Relaxed surfaces of ScSbPt (F-43m)

Miller indices refer to the conventional cell with roughly a = 6.3 Å. A slab's termination, or an adsorbate's site, needn't be the most stable one. Unless it was free, the lattice is the bulk crystal's, which may come from another functional.

A (210) slab (20 Pt, 20 Sb and 20 Sc atoms), relaxed in r2SCAN+rVV10:
60
Lattice="6.3305 0 0 0 14.1554 0 0 0 29.0554" pbc="T T F"
Pt 4.608 1.81 7.78
Sb 2.956 13.919 7.928
Sb 6.22 7.127 8.073
Sc 6.286 0.007 8.284
Sc 3.011 7.289 8.361
Pt 4.756 12.07 9.036
Pt 1.598 5.106 9.054
Sb 0.035 2.925 9.43
Sb 3.155 9.94 9.506
Sc 3.141 2.817 9.61
Sc 0.054 9.819 9.556
Pt 1.564 0.712 10.302
Pt 4.735 7.827 10.379
Sc 0.026 5.705 10.979
Sb 3.24 5.675 11.021
Sb 0.063 12.704 11.001
Sc 3.189 12.753 10.962
Pt 4.782 3.543 11.679
Pt 1.598 10.617 11.72
Sc 0.02 1.434 12.362
Sb 3.2 1.412 12.385
Sb 0.035 8.501 12.436
Sc 3.185 8.521 12.437
Pt 1.626 6.376 13.125
Pt 4.786 13.445 13.099
Sb 0.042 4.25 13.803
Sc 3.205 4.241 13.809
Sc 0.034 11.323 13.838
Sb 3.203 11.329 13.832
Pt 1.615 2.115 14.498
Pt 4.78 9.209 14.558
Sc 3.199 0.002 15.217
Sc 0.04 7.083 15.246
Sb 0.038 14.151 15.223
Sb 3.208 7.075 15.253
Pt 4.791 4.948 15.93
Pt 1.62 12.034 15.956
Sc 0.02 2.804 16.618
Sb 3.2 2.823 16.619
Sb 0.035 9.912 16.671
Sc 3.185 9.891 16.694
Pt 4.763 0.708 17.335
Pt 1.617 7.781 17.377
Sb 0.074 5.649 18.035
Sc 3.191 5.62 18.077
Sc 0.024 12.726 18.093
Sb 3.228 12.776 18.054
Pt 1.569 3.498 18.677
Pt 4.729 10.612 18.754
Sc 6.306 8.508 19.445
Sb 6.32 1.384 19.549
Sc 3.219 1.505 19.499
Sb 3.2 8.399 19.625
Pt 4.763 6.218 20.001
Pt 1.591 13.41 20.019
Sc 6.176 4.035 20.695
Sc 3.121 11.318 20.772
Sb 3.054 4.197 20.982
Sb 6.122 11.561 21.127
Pt 1.443 9.514 21.276

A (110) slab (10 Pt, 10 Sb and 10 Sc atoms), relaxed in r2SCAN+rVV10 with the first 6 atoms held:
30
Lattice="4.4763 0 0 0 6.3305 0 0 0 35.0434" pbc="T T F"
Sc 0 0 16.403
Pt 2.238 1.583 16.403
Sb 0 3.165 16.403
Sb 2.238 0 18.641
Sc 2.238 3.165 18.641
Pt 0 4.748 18.641
Sb 0 3.302 7.264
Sc 0 0.094 7.536
Pt 2.238 1.646 7.648
Sc 2.238 3.189 9.665
Pt 0 4.801 9.712
Sb 2.238 6.316 9.698
Sc 0 0.016 11.933
Pt 2.238 1.586 11.93
Sb 0 3.175 11.92
Sb 2.238 0 14.164
Sc 2.238 3.167 14.161
Pt 0 4.751 14.169
Sc 0 0.002 20.882
Pt 2.238 1.586 20.874
Sb 0 3.166 20.879
Sb 2.238 0.01 23.124
Sc 2.238 3.181 23.111
Pt 0 4.751 23.113
Pt 2.238 1.636 25.331
Sb 0 3.151 25.345
Sc 0 0.024 25.378
Pt 0 4.811 27.396
Sc 2.238 3.26 27.507
Sb 2.238 0.137 27.779
